Relaxed structures: Pm-3m AuZn(111) on Pnma PtGe(001)

5 cells of AuZn(111) on 4 of PtGe(001), with [1-21] along [010]; the film is strained by +3.7% and −3.5% in the plane and +0.3% along its normal. The learned potential PET-MAD placed the film on the substrate, for up to three pairs of terminations. DFT then relaxed up to 6 Å on each side of the interface, with the rest of the substrate held and the rest of the film rigid, and the same atoms of each slab alone.

The interface (35 Au, 32 Ge, 32 Pt and 35 Zn atoms), relaxed in r2SCAN+rVV10:
134
Lattice="-7.4256 0 0 -3.7128 -11.5136 0 0 0 38.4" pbc="T T F"
Ge -6.497 -7.48 7.286
Ge -2.784 -7.48 7.286
Ge -6.497 -1.723 7.286
Ge -2.784 -1.723 7.286
Pt -8.357 -5.816 8.026
Pt -4.644 -5.816 8.026
Pt -4.644 -0.06 8.026
Pt -0.931 -0.06 8.026
Pt -8.36 -8.634 8.539
Pt -4.647 -8.634 8.539
Pt -4.647 -2.877 8.539
Pt -0.934 -2.877 8.539
Ge -10.211 -10.358 9.134
Ge -6.498 -10.358 9.134
Ge -6.498 -4.601 9.134
Ge -2.785 -4.601 9.134
Ge -8.354 -6.86 10.297
Ge -4.641 -6.86 10.297
Ge -4.641 -1.103 10.297
Ge -0.929 -1.103 10.297
Pt -6.501 -8.611 10.938
Pt -2.788 -8.611 10.938
Pt -6.501 -2.855 10.938
Pt -2.788 -2.855 10.938
Pt -10.211 -11.487 11.594
Pt -6.498 -11.487 11.594
Pt -6.498 -5.73 11.594
Pt -2.785 -5.73 11.594
Ge -8.354 -9.705 12.242
Ge -4.641 -9.705 12.242
Ge -8.354 -3.948 12.242
Ge -4.641 -3.948 12.242
Ge -6.5 -7.537 13.323
Ge -2.792 -7.539 13.328
Ge -6.493 -1.772 13.326
Ge -2.77 -1.776 13.327
Pt -8.335 -11.5 13.938
Pt -8.349 -5.748 13.934
Pt -4.625 -11.481 13.972
Pt -4.619 -5.723 13.98
Pt -8.364 -8.642 14.638
Pt -4.665 -8.597 14.649
Pt -8.343 -2.851 14.649
Pt -4.635 -2.866 14.633
Ge -10.195 -10.43 15.291
Ge -6.491 -10.442 15.3
Ge -6.502 -4.71 15.296
Ge -2.755 -4.616 15.264
Ge -8.354 -6.873 16.369
Ge -4.634 -6.819 16.448
Ge -4.638 -1.105 16.398
Ge -0.916 -1.111 16.462
Pt -2.85 -8.587 16.949
Pt -6.535 -8.638 17.001
Pt -6.476 -2.907 16.954
Pt -2.806 -2.843 17.029
Pt -10.158 -11.449 17.649
Pt -2.687 -5.621 17.602
Pt -6.509 -11.469 17.654
Pt -6.525 -5.757 17.68
Ge -4.654 -9.717 18.319
Ge -4.638 -4.176 18.333
Ge -8.432 -9.556 18.423
Ge -8.336 -3.807 18.466
Zn -5.976 -1.926 19.244
Zn -2.675 -7.443 19.332
Zn -6.516 -7.699 19.438
Zn -2.915 -1.78 19.492
Zn -3.73 -11.436 20.043
Au -8.224 -11.333 20.227
Au -8.097 -5.791 20.186
Au -4.524 -8.807 20.705
Au -8.156 -2.375 20.685
Au -4.59 -3.655 20.754
Zn -9.138 -8.958 21.183
Zn -5.624 -6.174 21.323
Zn -5.921 -10.911 21.444
Zn -2.191 -4.24 21.673
Au -3.07 -6.647 21.811
Zn -5.858 -1.544 21.779
Au -6.859 -8.495 22.342
Au -3.149 -1.711 22.353
Au -10.684 -10.719 22.508
Au -6.86 -4.129 22.478
Zn -8.109 -10.907 23.119
Zn -8.212 -6.32 23.075
Zn -4.295 -4.144 23.323
Zn -0.651 -1.711 23.309
Zn -4.334 -8.448 23.369
Au -5.628 -10.935 24.207
Au -9.197 -8.59 24.153
Au -5.63 -6.299 24.176
Au -1.813 -4.039 24.305
Au -5.509 -1.741 24.322
Zn -10.441 -10.933 25.101
Zn -6.728 -8.63 25.101
Zn -3.015 -6.327 25.101
Zn -6.728 -4.024 25.101
Zn -3.015 -1.722 25.101
Au -7.966 -10.933 26.011
Au -4.253 -8.63 26.011
Au -7.966 -6.327 26.011
Au -4.253 -4.024 26.011
Au -7.966 -1.722 26.011
Zn -5.387 -10.931 26.961
Zn -9.099 -8.628 26.961
Zn -5.387 -6.325 26.961
Zn -1.674 -4.022 26.961
Zn -5.387 -1.72 26.961
Au -10.26 -10.933 27.872
Au -6.547 -8.63 27.872
Au -2.834 -6.327 27.872
Au -6.547 -4.024 27.872
Au -2.834 -1.722 27.872
Zn -7.688 -10.931 28.605
Zn -3.976 -8.628 28.605
Zn -7.688 -6.326 28.605
Zn -3.976 -4.023 28.605
Zn -7.688 -1.72 28.605
Au -5.114 -10.932 29.762
Au -8.827 -8.629 29.762
Au -5.114 -6.326 29.762
Au -1.401 -4.024 29.762
Au -5.114 -1.721 29.762
Zn -10.089 -10.928 30.777
Zn -6.376 -8.625 30.777
Zn -2.663 -6.323 30.777
Zn -6.376 -4.02 30.777
Zn -2.663 -1.717 30.777
Au -7.569 -10.93 31.154
Au -3.856 -8.627 31.154
Au -7.569 -6.325 31.154
Au -3.856 -4.022 31.154
Au -7.569 -1.719 31.154

The strained slab of Pm-3m AuZn(111) alone (35 Au and 35 Zn atoms), relaxed in r2SCAN+rVV10:
70
Lattice="-7.4256 0 0 -3.7128 -11.5136 0 0 0 25.6" pbc="T T F"
Zn -3.783 -10.926 7.255
Zn -7.496 -8.623 7.255
Zn -3.783 -6.32 7.255
Zn -7.496 -4.018 7.255
Zn -3.783 -1.715 7.255
Au -8.634 -10.921 7.621
Au -4.921 -8.619 7.621
Au -8.634 -6.316 7.621
Au -4.921 -4.013 7.621
Au -1.209 -1.71 7.621
Zn -6.128 -10.921 8.214
Zn -9.841 -8.618 8.214
Zn -6.128 -6.316 8.214
Zn -2.415 -4.013 8.214
Zn -6.128 -1.71 8.214
Au -10.488 -10.957 9.825
Au -6.776 -8.655 9.825
Au -3.063 -6.352 9.825
Au -6.775 -4.049 9.825
Au -3.063 -1.746 9.825
Zn -7.966 -10.958 10.472
Zn -4.253 -8.655 10.472
Zn -7.966 -6.352 10.472
Zn -4.253 -4.05 10.472
Zn -7.966 -1.747 10.472
Au -5.479 -10.955 11.402
Au -9.191 -8.652 11.402
Au -5.479 -6.35 11.402
Au -1.766 -4.047 11.402
Au -5.479 -1.744 11.402
Zn -10.382 -10.954 12.375
Zn -6.669 -8.652 12.375
Zn -2.956 -6.349 12.375
Zn -6.669 -4.046 12.375
Zn -2.956 -1.743 12.375
Au -7.907 -10.954 13.284
Au -4.194 -8.652 13.284
Au -7.907 -6.349 13.284
Au -4.194 -4.046 13.284
Au -7.907 -1.743 13.284
Zn -5.327 -10.952 14.235
Zn -9.04 -8.649 14.235
Zn -5.327 -6.347 14.235
Zn -1.615 -4.044 14.235
Zn -5.327 -1.741 14.235
Au -10.201 -10.954 15.146
Au -6.488 -8.652 15.146
Au -2.775 -6.349 15.146
Au -6.488 -4.046 15.146
Au -2.775 -1.743 15.146
Zn -7.629 -10.953 15.878
Zn -3.917 -8.65 15.878
Zn -7.629 -6.347 15.878
Zn -3.917 -4.044 15.878
Zn -7.629 -1.742 15.878
Au -5.055 -10.953 17.036
Au -8.768 -8.651 17.036
Au -5.055 -6.348 17.036
Au -1.342 -4.045 17.036
Au -5.055 -1.742 17.036
Zn -10.03 -10.95 18.051
Zn -6.317 -8.647 18.051
Zn -2.604 -6.344 18.051
Zn -6.317 -4.042 18.051
Zn -2.604 -1.739 18.051
Au -7.51 -10.952 18.428
Au -3.797 -8.649 18.428
Au -7.51 -6.346 18.428
Au -3.797 -4.043 18.428
Au -7.51 -1.741 18.428

The interface (35 Au, 32 Ge, 32 Pt and 35 Zn atoms), relaxed in r2SCAN+rVV10:
134
Lattice="-7.4256 0 0 -3.7128 -11.5136 0 0 0 38.4" pbc="T T F"
Ge -6.497 -7.48 7.17
Ge -2.784 -7.48 7.17
Ge -6.497 -1.723 7.17
Ge -2.784 -1.723 7.17
Pt -8.357 -5.816 7.909
Pt -4.644 -5.816 7.909
Pt -4.644 -0.06 7.909
Pt -0.931 -0.06 7.909
Pt -8.36 -8.634 8.422
Pt -4.647 -8.634 8.422
Pt -4.647 -2.877 8.422
Pt -0.934 -2.877 8.422
Ge -10.211 -10.358 9.018
Ge -6.498 -10.358 9.018
Ge -6.498 -4.601 9.018
Ge -2.785 -4.601 9.018
Ge -8.354 -6.86 10.181
Ge -4.641 -6.86 10.181
Ge -4.641 -1.103 10.181
Ge -0.929 -1.103 10.181
Pt -6.501 -8.611 10.822
Pt -2.788 -8.611 10.822
Pt -6.501 -2.855 10.822
Pt -2.788 -2.855 10.822
Pt -10.211 -11.487 11.477
Pt -6.498 -11.487 11.477
Pt -6.498 -5.73 11.477
Pt -2.785 -5.73 11.477
Ge -8.354 -9.705 12.126
Ge -4.641 -9.705 12.126
Ge -8.354 -3.948 12.126
Ge -4.641 -3.948 12.126
Ge -6.495 -7.526 13.22
Ge -2.798 -7.533 13.206
Ge -6.467 -1.771 13.216
Ge -2.739 -1.78 13.207
Pt -8.308 -11.497 13.824
Pt -4.622 -11.471 13.848
Pt -8.364 -5.739 13.828
Pt -4.618 -5.728 13.865
Pt -8.372 -8.635 14.515
Pt -4.658 -8.574 14.55
Pt -8.3 -2.852 14.534
Pt -4.59 -2.894 14.493
Ge -6.499 -4.661 15.147
Ge -10.187 -10.424 15.157
Ge -6.467 -10.429 15.203
Ge -2.756 -4.696 15.232
Ge -4.561 -1.172 16.248
Ge -8.469 -6.897 16.277
Ge -4.655 -6.774 16.407
Ge -0.853 -1.126 16.353
Pt -2.933 -8.591 16.846
Pt -6.487 -8.61 16.877
Pt -6.406 -2.921 16.885
Pt -2.699 -2.864 16.864
Pt -10.044 -11.512 17.42
Pt -6.689 -5.715 17.432
Pt -6.47 -11.503 17.523
Pt -2.743 -5.617 17.667
Ge -4.579 -9.921 18.232
Ge -8.444 -9.58 18.162
Ge -8.286 -3.872 18.331
Ge -4.574 -3.756 18.398
Zn -6.77 -7.463 19.312
Au -9.66 -7.664 19.585
Au -2.827 -2.064 19.605
Zn -4.796 -0.424 19.661
Au -7.335 -0.521 19.864
Au -6.635 -10.012 20.021
Zn -3.833 -5.696 20.13
Au -6.318 -4.965 20.089
Zn -4.111 -9.376 20.681
Zn -7.928 -2.918 20.738
Au -5.27 -2.559 21.323
Au -8.963 -5.365 21.379
Au -9.043 -9.72 21.503
Au -5.487 -7.306 21.596
Au -1.837 -0.518 21.754
Zn -2.818 -2.98 22.184
Zn -2.867 -7.467 22.277
Zn -6.619 -0.441 22.358
Zn -6.598 -9.61 22.54
Zn -6.624 -4.918 22.579
Au -4.023 -5.113 23.107
Au -7.821 -7.317 23.321
Au -4.168 -0.514 23.252
Au -4.02 -9.687 23.351
Au -7.777 -2.643 23.399
Zn -5.192 -2.835 24.11
Zn -8.944 -9.643 24.231
Zn -9.014 -5.003 24.194
Zn -5.254 -7.336 24.258
Zn -1.619 -0.4 24.337
Au -6.44 -9.629 25.13
Au -2.727 -7.326 25.13
Au -6.44 -5.024 25.13
Au -2.727 -2.721 25.13
Au -6.44 -0.418 25.13
Zn -3.964 -9.629 26.039
Zn -7.677 -7.326 26.039
Zn -3.964 -5.024 26.039
Zn -7.677 -2.721 26.039
Zn -3.964 -0.418 26.039
Au -8.807 -9.635 26.995
Au -5.095 -7.333 26.995
Au -8.807 -5.03 26.995
Au -5.095 -2.727 26.995
Au -1.382 -0.424 26.995
Zn -6.278 -9.634 27.903
Zn -2.565 -7.332 27.903
Zn -6.278 -5.029 27.903
Zn -2.565 -2.726 27.903
Zn -6.278 -0.423 27.903
Au -3.736 -9.637 28.619
Au -7.449 -7.334 28.619
Au -3.736 -5.031 28.619
Au -7.449 -2.728 28.619
Au -3.736 -0.426 28.619
Zn -8.354 -9.606 29.949
Zn -4.641 -7.304 29.949
Zn -8.354 -5.001 29.949
Zn -4.641 -2.698 29.949
Zn -0.928 -0.395 29.949
Au -5.821 -9.594 30.698
Au -9.534 -7.292 30.698
Au -5.821 -4.989 30.698
Au -2.108 -2.686 30.698
Au -5.821 -0.384 30.698
Zn -3.25 -9.592 31.247
Zn -6.963 -7.289 31.247
Zn -3.25 -4.986 31.247
Zn -6.963 -2.684 31.247
Zn -3.25 -0.381 31.247

The strained slab of Pm-3m AuZn(111) alone (35 Au and 35 Zn atoms), relaxed in r2SCAN+rVV10:
70
Lattice="-7.4256 0 0 -3.7128 -11.5136 0 0 0 25.6" pbc="T T F"
Au -6.684 -9.719 7.196
Au -2.97 -7.416 7.196
Au -6.684 -5.114 7.196
Au -2.972 -2.81 7.197
Au -6.685 -0.508 7.196
Zn -4.179 -9.717 7.566
Zn -7.892 -7.415 7.567
Zn -4.179 -5.112 7.567
Zn -7.892 -2.809 7.565
Zn -4.18 -0.506 7.567
Au -9.156 -9.71 8.529
Au -5.442 -7.407 8.529
Au -1.73 -5.104 8.53
Au -5.444 -2.8 8.529
Au -1.731 -0.499 8.531
Zn -6.598 -9.675 9.722
Zn -2.884 -7.376 9.722
Zn -6.596 -5.07 9.722
Zn -2.887 -2.769 9.723
Zn -6.596 -0.466 9.722
Au -4.014 -9.681 10.432
Au -7.726 -7.374 10.432
Au -4.013 -5.076 10.432
Au -7.728 -2.77 10.43
Au -4.014 -0.467 10.432
Zn -8.902 -9.677 11.357
Zn -5.189 -7.377 11.357
Zn -8.902 -5.072 11.358
Zn -5.19 -2.771 11.357
Zn -1.476 -0.468 11.358
Au -6.345 -9.68 12.309
Au -2.633 -7.377 12.309
Au -6.346 -5.075 12.309
Au -2.633 -2.772 12.309
Au -6.346 -0.469 12.309
Zn -3.87 -9.68 13.219
Zn -7.583 -7.377 13.219
Zn -3.87 -5.075 13.219
Zn -7.583 -2.772 13.219
Zn -3.87 -0.469 13.219
Au -8.713 -9.687 14.174
Au -5 -7.384 14.174
Au -8.713 -5.081 14.174
Au -5 -2.778 14.174
Au -1.288 -0.476 14.174
Zn -6.184 -9.685 15.082
Zn -2.471 -7.383 15.082
Zn -6.184 -5.08 15.082
Zn -2.471 -2.777 15.082
Zn -6.184 -0.475 15.082
Au -3.642 -9.688 15.798
Au -7.355 -7.385 15.798
Au -3.642 -5.082 15.798
Au -7.355 -2.78 15.798
Au -3.642 -0.477 15.798
Zn -8.26 -9.657 17.128
Zn -4.547 -7.355 17.128
Zn -8.26 -5.052 17.128
Zn -4.547 -2.749 17.128
Zn -0.834 -0.446 17.128
Au -5.727 -9.646 17.878
Au -9.44 -7.343 17.878
Au -5.727 -5.04 17.878
Au -2.014 -2.737 17.878
Au -5.727 -0.435 17.878
Zn -3.155 -9.643 18.427
Zn -6.868 -7.34 18.427
Zn -3.155 -5.037 18.427
Zn -6.868 -2.735 18.427
Zn -3.155 -0.432 18.427
